Relaxed crystal structures

PtCdBi (F-43m), relaxed in r2SCAN:
{"group": "F-43m", "cell": {"a": 6.559}, "sites": [["Pt", "4a", 0, 0, 0], ["Cd", "4c", 0.25, 0.25, 0.25], ["Bi", "4d", 0.75, 0.75, 0.75]]}

ZrPdBi (F-43m), relaxed in r2SCAN:
{"group": "F-43m", "cell": {"a": 6.507}, "sites": [["Pd", "4a", 0, 0, 0], ["Zr", "4c", 0.25, 0.25, 0.25], ["Bi", "4d", 0.75, 0.75, 0.75]]}

ZrPdBi (F-43m), relaxed in PBE:
{"group": "F-43m", "cell": {"a": 6.551}, "sites": [["Pd", "4a", 0, 0, 0], ["Zr", "4c", 0.25, 0.25, 0.25], ["Bi", "4d", 0.75, 0.75, 0.75]]}

PdCdBi (F-43m), relaxed in r2SCAN:
{"group": "F-43m", "cell": {"a": 6.54}, "sites": [["Pd", "4a", 0, 0, 0], ["Cd", "4c", 0.25, 0.25, 0.25], ["Bi", "4d", 0.75, 0.75, 0.75]]}

LiHgBi (F-43m), relaxed in r2SCAN:
{"group": "F-43m", "cell": {"a": 6.82}, "sites": [["Hg", "4a", 0, 0, 0], ["Li", "4c", 0.25, 0.25, 0.25], ["Bi", "4d", 0.75, 0.75, 0.75]]}

NaHgBi (F-43m), relaxed in r2SCAN:
{"group": "F-43m", "cell": {"a": 7.035}, "sites": [["Hg", "4a", 0, 0, 0], ["Na", "4c", 0.25, 0.25, 0.25], ["Bi", "4d", 0.75, 0.75, 0.75]]}

KHgBi (F-43m), relaxed in r2SCAN:
{"group": "F-43m", "cell": {"a": 7.405}, "sites": [["Hg", "4a", 0, 0, 0], ["K", "4c", 0.25, 0.25, 0.25], ["Bi", "4d", 0.75, 0.75, 0.75]]}
